Relaxed surfaces of Zn9In14Te6Se24 (C2)

Miller indices refer to the conventional cell with roughly a = 5.8 Å, b = 17.4 Å, c = 29.2 Å, beta = 90.0°. A slab's termination, or an adsorbate's site, needn't be the most stable one. Unless it was free, the lattice is the bulk crystal's, which may come from another functional.

A (130) slab (42 In, 72 Se, 18 Te and 27 Zn atoms), relaxed in r2SCAN+rVV10 with the first 53 atoms held:
159
Lattice="12.4342 0 0 0.0002 28.9673 0 0 0 25.0259" pbc="T T F"
Se 8.354 7.37 11.341
Se 8.362 13.057 11.336
Se 8.371 18.757 11.339
Se 8.213 24.401 11.314
Zn 10.296 3.128 11.353
Te 4.094 1.581 11.493
Te 8.206 1.581 11.489
Te 12.366 1.569 11.492
Zn 6.15 3.214 11.507
Se 12.164 7.492 11.482
In 2.002 8.786 11.49
Se 12.17 13.195 11.462
In 2.006 14.484 11.493
Se 12.17 18.89 11.463
In 2.003 20.181 11.489
Se 12.374 24.555 11.478
Zn 2.158 25.845 11.491
Zn 6.164 25.753 11.493
Zn 10.155 25.839 11.492
Zn 2.002 3.122 11.646
In 6.269 8.793 11.629
In 6.285 14.484 11.629
In 6.285 20.174 11.613
Se 4.087 7.233 11.659
Se 4.09 12.925 11.674
Se 4.087 18.62 11.675
Se 4.1 24.399 11.687
In 8.095 5.974 13.429
Se 10.243 10.078 13.367
In 8.048 11.635 13.413
Se 10.243 15.772 13.368
In 8.049 17.332 13.412
Se 10.262 21.475 13.362
In 0.002 5.905 13.546
In 12.328 11.637 13.549
In 12.327 17.33 13.55
In 8.064 22.993 13.46
Te 6.123 27.386 13.548
Zn 4.052 0 13.563
Zn 8.192 0 13.558
Zn 12.346 0 13.568
Se 10.256 4.412 13.571
Se 2.175 4.568 13.589
Se 5.948 4.566 13.553
Se 2.163 10.347 13.576
Se 2.163 16.043 13.579
Se 2.147 21.734 13.576
Te 1.982 27.386 13.581
Te 10.27 27.398 13.563
Se 5.971 10.21 13.711
Se 5.968 15.91 13.702
Se 5.973 21.597 13.695
In 12.323 23.062 13.657
Se 8.327 7.572 6.633
Se 8.347 13.254 6.634
Se 8.336 18.912 6.65
Se 8.194 24.451 6.741
Te 4.125 1.512 7.076
Te 8.205 1.519 7.12
Te 12.311 1.504 7.09
Se 4.094 13.044 7.234
Se 4.084 18.759 7.241
Se 4.112 24.387 7.216
Se 12.354 24.409 7.202
Se 0.002 7.44 7.291
Se 4.034 7.386 7.254
Se 0.075 13.169 7.305
Se 0.083 18.864 7.317
Zn 10.088 25.414 7.648
Zn 6.339 25.48 7.645
In 6.272 8.41 7.758
In 6.31 14.096 7.784
In 6.306 19.806 7.771
Zn 2.017 25.464 7.756
Zn 2.003 2.621 7.88
In 10.253 8.576 7.921
In 10.291 14.214 7.937
In 10.285 19.882 7.934
Zn 6.151 2.772 8.003
Zn 10.267 2.765 7.973
Se 2.032 10.033 9.195
Se 2.045 15.727 9.197
Se 2.049 21.455 9.214
Zn 12.33 0.047 9.279
Zn 4.114 0.076 9.279
Zn 8.205 0.053 9.29
In 12.281 5.929 9.312
In 12.343 11.593 9.29
In 12.339 17.271 9.291
In 12.296 22.929 9.33
In 4.198 5.962 9.355
In 4.075 11.668 9.369
In 4.078 17.369 9.367
Te 6.15 27.391 9.388
Te 10.271 27.386 9.354
Te 2.013 27.453 9.382
Se 2.017 4.441 9.505
Se 6.376 4.603 9.502
Se 10.07 4.619 9.468
Se 6.389 10.357 9.469
Se 6.394 16.056 9.476
Se 6.395 21.756 9.47
In 4.101 23.102 9.467
Se 10.087 10.426 9.589
Se 10.091 16.093 9.582
Se 10.06 21.763 9.577
Se 4.25 13.224 15.449
Se 4.04 24.507 15.372
Zn 6.121 3.087 15.496
Se 4.315 7.766 15.532
Se 4.276 18.969 15.479
Se 7.976 7.551 15.574
Se 7.945 13.212 15.562
Se 7.945 18.897 15.568
Se 8.163 24.579 15.599
Te 4.016 1.549 15.667
Te 8.208 1.536 15.686
Te 12.362 1.534 15.701
Zn 1.941 3.224 15.681
In 10.303 8.841 15.677
In 2.012 14.412 15.748
In 10.263 14.516 15.672
In 2.012 20.131 15.735
In 10.258 20.209 15.664
Zn 10.441 25.904 15.74
Zn 10.299 3.115 15.837
Se 12.328 7.194 15.837
In 1.98 8.79 15.774
Se 12.296 12.88 15.843
Se 12.302 18.582 15.842
Se 12.352 24.409 15.829
Zn 1.953 25.82 15.764
Zn 5.97 25.95 15.77
In 3.924 5.714 16.872
In 8.264 5.52 17.146
In 4.053 11.373 17.133
In 4.05 17.064 17.091
In 4.023 22.765 17.209
In 8.04 11.269 17.275
In 8.032 16.937 17.263
In 8.017 22.654 17.343
Zn 4.036 28.508 17.277
Zn 8.186 28.48 17.281
Zn 12.353 28.48 17.303
Se 6.043 4.372 17.658
Se 1.894 4.556 17.657
Se 10.45 4.566 17.719
Se 1.831 16.019 17.709
Se 10.253 10.212 17.816
Se 1.809 10.381 17.752
Se 10.249 15.893 17.807
Se 10.203 21.537 17.832
Se 1.843 21.646 17.776
Te 1.988 27.189 18.023
Te 6.108 27.218 18.048
Te 10.261 27.196 18.016
Se 5.989 16.095 18.398
Se 6.008 10.484 18.473
Se 5.982 22.086 18.651

A (001) slab (28 In, 48 Se, 12 Te and 18 Zn atoms), relaxed in r2SCAN+rVV10 with the first 78 atoms held:
106
Lattice="5.8953 0 0 0 17.4827 0 0 0 43.3073" pbc="T T F"
Se 1.26 1.459 11.443
Se 4.208 10.2 11.443
Se 4.54 4.217 11.576
Se 1.593 12.959 11.576
In 2.937 0.187 12.861
In 2.947 5.83 12.867
In 5.884 8.929 12.861
In 5.895 14.571 12.867
Se 1.337 4.227 14.162
Se 4.285 12.968 14.162
Se 4.622 1.448 14.284
Se 1.674 10.189 14.284
Se 4.311 7.416 14.421
Se 1.363 16.157 14.421
In 2.97 2.751 15.679
In 0.079 5.886 15.748
In 0.022 11.492 15.679
In 3.026 14.627 15.748
Se 1.355 1.33 17.087
Se 1.594 7.445 17.086
Se 4.303 10.071 17.087
Se 4.542 16.186 17.086
Se 4.406 4.372 17.241
Se 1.459 13.113 17.241
Zn 2.938 0.017 18.44
Zn 5.885 8.758 18.44
Zn 0.099 2.822 18.526
Zn 2.838 5.941 18.531
Zn 3.046 11.563 18.526
Zn 5.785 14.682 18.531
Te 4.412 1.449 20.073
Te 1.473 4.376 20.085
Te 4.433 7.303 20.072
Te 1.464 10.191 20.073
Te 4.421 13.117 20.085
Te 1.485 16.044 20.072
Zn 0 0.004 21.654
Zn 2.947 2.911 21.654
Zn 0 5.838 21.654
Zn 2.947 8.745 21.654
Zn 0 11.653 21.654
Zn 2.947 14.579 21.654
Te 1.483 1.449 23.234
Te 4.421 4.376 23.223
Te 1.462 7.303 23.235
Te 4.43 10.191 23.234
Te 1.474 13.117 23.223
Te 4.41 16.044 23.235
Zn 5.796 2.822 24.782
Zn 3.057 5.941 24.776
Zn 2.848 11.563 24.782
Zn 0.109 14.682 24.776
Zn 2.957 0.017 24.868
Zn 0.009 8.758 24.868
Se 1.488 4.372 26.066
Se 4.436 13.113 26.066
Se 4.539 1.33 26.22
Se 4.301 7.445 26.222
Se 1.592 10.071 26.22
Se 1.353 16.186 26.222
In 2.925 2.751 27.628
In 5.816 5.886 27.559
In 5.873 11.492 27.628
In 2.868 14.627 27.559
Se 1.584 7.416 28.886
Se 4.531 16.157 28.886
Se 1.273 1.448 29.024
Se 4.221 10.189 29.024
Se 4.558 4.227 29.145
Se 1.61 12.968 29.145
In 2.958 0.187 30.447
In 2.948 5.83 30.44
In 0.01 8.929 30.447
In 0 14.571 30.44
Se 1.354 4.217 31.731
Se 4.302 12.959 31.731
Se 4.635 1.459 31.864
Se 1.687 10.2 31.864
In 4.647 15.404 6.919
Se 1.559 15.559 8.197
Se 4.068 1.527 8.416
Se 1.177 4.402 8.385
Se 4.937 8.017 8.439
Se 0.938 9.4 8.383
Se 4.429 12.885 8.378
In 2.077 0.277 9.262
In 2.854 3.31 9.875
In 5.866 6.074 9.899
In 0.018 11.294 9.921
In 3.036 14.289 9.97
Se 4.477 16.126 11.264
Se 1.67 7.466 11.365
Se 1.277 16.208 31.943
Se 4.366 7.385 32.044
In 5.806 5.548 33.338
In 2.929 2.553 33.387
In 0.093 12.052 33.432
In 2.976 14.815 33.408
In 0.87 9.018 34.045
Se 2.009 0.658 34.924
Se 4.413 4.144 34.929
Se 4.774 10.269 34.891
Se 1.77 13.144 34.923
Se 3.905 16.758 34.868
Se 1.388 6.817 35.11
In 4.195 6.663 36.388

A (130) slab (42 In, 72 Se, 18 Te and 27 Zn atoms), relaxed in r2SCAN+rVV10 with the first 79 atoms held:
159
Lattice="12.4342 0 0 0.0002 28.9673 0 0 0 27.1228" pbc="T T F"
Se 10.243 10.078 11.32
Se 10.243 15.772 11.32
Se 10.262 21.475 11.314
In 8.095 5.974 11.381
In 8.048 11.635 11.366
In 8.049 17.332 11.365
In 8.064 22.993 11.413
Zn 4.052 0 11.515
Zn 8.192 0 11.511
Zn 12.346 0 11.52
Se 10.256 4.412 11.524
Se 2.175 4.568 11.542
Se 5.948 4.566 11.505
In 0.002 5.905 11.499
Se 2.163 10.347 11.529
In 12.328 11.637 11.501
Se 2.163 16.043 11.532
In 12.327 17.33 11.502
Se 2.147 21.734 11.528
Te 1.982 27.386 11.534
Te 6.123 27.386 11.501
Te 10.27 27.398 11.516
Se 5.973 21.597 11.647
In 12.323 23.062 11.61
Se 5.971 10.21 11.664
Se 5.968 15.91 11.655
Zn 6.103 3.128 13.45
Se 4.161 7.37 13.438
Se 4.169 13.057 13.433
Se 4.178 18.757 13.436
Se 4.02 24.401 13.411
Te 4.013 1.581 13.586
Te 8.173 1.569 13.588
Te 12.336 1.581 13.59
Zn 1.958 3.214 13.604
Se 7.972 7.492 13.579
In 10.243 8.786 13.587
Se 7.978 13.195 13.559
In 10.247 14.484 13.59
Se 7.977 18.89 13.56
In 10.244 20.181 13.586
Se 8.181 24.555 13.575
Zn 1.971 25.753 13.59
Zn 5.963 25.839 13.589
Zn 10.4 25.845 13.588
Zn 10.244 3.122 13.742
In 2.077 8.793 13.726
In 2.092 14.484 13.726
In 2.092 20.174 13.71
Se 12.328 7.233 13.756
Se 12.332 12.925 13.771
Se 12.328 18.62 13.772
Se 12.342 24.399 13.784
In 3.903 5.974 15.526
Se 6.05 10.078 15.464
In 3.855 11.635 15.51
Se 6.05 15.772 15.464
In 3.856 17.332 15.509
Se 6.07 21.475 15.459
Se 1.755 4.566 15.65
In 8.243 5.905 15.643
In 8.136 11.637 15.646
In 8.135 17.33 15.647
In 3.871 22.993 15.557
Te 1.93 27.386 15.645
Zn 3.999 0 15.655
Zn 8.153 0 15.664
Zn 12.293 0 15.66
Se 6.064 4.412 15.668
Se 10.417 4.568 15.686
Se 10.405 10.347 15.673
Se 10.404 16.042 15.676
Se 10.389 21.734 15.673
Te 6.077 27.398 15.66
Te 10.223 27.386 15.678
Se 1.778 10.21 15.808
Se 1.775 15.91 15.799
Se 1.78 21.597 15.792
In 8.131 23.062 15.754
Se 1.773 21.717 7.549
Se 6.337 21.695 7.492
In 4.068 22.544 7.919
Se 4.082 7.586 8.614
Se 4.092 13.246 8.647
Se 4.035 25.113 8.579
Te 8.157 1.363 9.234
Te 12.386 1.37 9.243
Se 8.223 24.432 9.228
Te 4.04 1.42 9.289
Se 8.263 7.36 9.277
Se 12.308 12.986 9.347
Se 8.278 13.053 9.283
Se 12.329 24.359 9.301
Se 12.255 7.336 9.392
Se 12.211 18.706 9.404
Se 8.391 18.835 9.405
In 2.007 19.958 9.436
In 6.123 20.052 9.505
Se 4.079 18.517 9.673
Zn 1.975 25.519 9.734
Zn 6.102 25.514 9.695
In 2.054 8.39 9.825
In 6.08 8.525 9.832
In 2.072 14.1 9.835
In 6.097 14.21 9.842
Zn 10.292 25.48 9.834
Zn 10.271 2.538 9.964
Zn 1.964 2.684 10.104
Zn 6.13 2.673 10.058
In 6.027 19.802 17.363
Se 0.131 18.834 17.55
Se 12.264 24.63 17.534
Zn 1.928 3.088 17.593
Se 0.133 7.757 17.636
Se 0.056 13.3 17.62
Se 3.785 7.542 17.677
Se 3.738 13.206 17.672
In 6.064 14.474 17.74
Te 4.019 1.54 17.784
Te 8.17 1.547 17.788
Te 12.257 1.549 17.765
Zn 10.188 3.234 17.781
In 6.113 8.833 17.762
In 10.203 14.417 17.81
Se 3.666 18.902 17.797
In 10.323 20.001 17.755
Se 4.024 24.315 17.838
Zn 5.815 25.935 17.845
Zn 6.104 3.126 17.928
Se 8.144 7.192 17.933
In 10.233 8.791 17.855
Se 8.284 24.501 17.908
Zn 2.1 25.857 17.872
Zn 10.324 26.138 17.89
Se 8.095 12.85 17.96
Se 8.12 18.475 18.029
In 10.599 23.298 18.812
In 12.168 5.718 18.988
In 4.07 5.516 19.25
In 12.283 11.398 19.248
In 12.294 16.937 19.171
In 3.837 11.25 19.371
In 3.807 16.812 19.378
Zn 3.994 28.517 19.415
Zn 8.131 28.519 19.402
Zn 12.336 28.531 19.393
Se 1.852 4.362 19.761
Se 6.257 4.562 19.821
Se 10.137 4.554 19.761
Se 10.052 10.372 19.845
Se 10.007 16.052 19.776
Se 6.055 10.202 19.906
Se 6.068 15.871 19.879
Se 9.987 21.241 20.01
Te 1.942 27.202 20.134
Te 6.072 27.2 20.116
Te 10.229 27.302 20.215
Se 1.77 16.004 20.543
Se 1.803 10.487 20.576

A (110) slab (28 In, 48 Se, 12 Te and 18 Zn atoms), relaxed in r2SCAN+rVV10 with the first 43 atoms held:
106
Lattice="9.2249 0 0 0.0001 28.9673 0 0 0 27.3943" pbc="T T F"
In 2.698 8.786 11.84
In 2.703 14.484 11.841
In 2.699 20.181 11.839
Zn 2.839 25.845 11.771
Te 7.305 27.386 11.828
Se 7.151 4.566 11.91
Zn 2.769 3.122 11.979
Se 7.242 10.21 12.042
Se 7.236 15.91 12.035
Se 7.237 21.597 12.026
Zn 5.461 0 12.771
Te 0.85 1.569 12.772
Se 0.662 13.195 12.833
Se 0.662 18.89 12.834
Se 0.851 24.555 12.756
Se 0.665 7.492 12.853
Zn 8.163 3.128 13.578
Se 3.797 4.568 13.638
Se 3.78 10.347 13.631
Se 3.781 16.042 13.635
Se 3.766 21.734 13.638
Te 3.62 27.386 13.718
Zn 8.1 25.839 13.765
Se 6.423 7.37 14.439
Se 6.428 13.057 14.431
Se 6.437 18.757 14.43
Se 6.285 24.401 14.479
Zn 1.765 0 14.635
Te 6.357 1.581 14.638
In 1.835 5.905 14.576
In 1.74 11.637 14.626
In 1.74 17.33 14.628
In 1.785 23.062 14.726
Se 9.021 10.077 15.401
Se 9.021 15.772 15.402
Se 9.036 21.475 15.388
Zn 4.529 3.214 15.577
Se 9.124 4.412 15.577
In 4.69 8.793 15.633
In 4.703 14.483 15.626
In 4.697 20.174 15.613
Zn 4.535 25.753 15.559
Te 9.133 27.398 15.564
Se 2.503 24.37 7.114
Se 5.349 21.365 7.903
Se 5.476 10.074 7.959
Se 5.39 15.72 7.956
Se 5.653 4.487 8.156
Zn 1.048 25.38 8.615
Se 8.436 13.113 8.846
Se 8.307 18.784 8.837
Se 8.489 7.457 8.877
In 3.76 23.089 8.861
Se 8.112 24.338 8.947
In 3.904 5.549 9.523
In 4.051 11.34 9.524
In 4.038 17.066 9.528
Se 1.752 10.165 9.836
Se 1.774 21.462 9.831
Te 2.081 27.419 9.786
In 6.652 8.866 9.922
In 6.668 14.606 9.9
Se 1.739 15.879 9.862
In 6.552 20.35 9.869
Se 1.725 4.311 10.033
Zn 6.029 3.316 10.189
Zn 6.531 25.299 10.428
Te 4.469 1.416 10.811
In 9.048 5.946 10.808
In 8.939 11.658 10.839
In 8.903 17.391 10.823
In 9.068 22.855 10.859
Se 4.538 24.246 11.125
Se 4.726 7.339 11.179
Se 4.788 13.053 11.243
Zn 0.356 28.475 11.249
Se 4.778 18.732 11.283
In 6.914 22.734 16.213
In 7.111 6.05 16.516
In 7.03 11.685 16.522
In 7.03 17.346 16.505
Te 2.799 1.386 16.614
Zn 7.097 28.905 16.567
Se 2.761 7.216 16.674
Se 2.766 12.903 16.685
Se 2.775 18.611 16.704
Se 2.831 24.328 16.688
Zn 0.625 2.607 16.991
In 0.525 8.4 17.131
In 0.502 14.061 17.13
In 0.483 19.699 17.115
Zn 1.444 26.188 17.227
Se 5.148 4.603 17.467
Se 5.293 10.195 17.64
Se 5.247 15.928 17.628
Te 5.564 27.125 17.623
Se 5.354 21.535 17.708
Te 7.992 1.704 18.506
Se 8.23 7.1 18.591
Se 8.187 12.801 18.577
Se 8.16 18.489 18.577
Zn 3.812 28.701 18.73
Zn 5.353 2.832 19
Zn 0.303 28.868 19.222
Te 1.826 26.999 19.628
Te 4.205 1.411 20.622
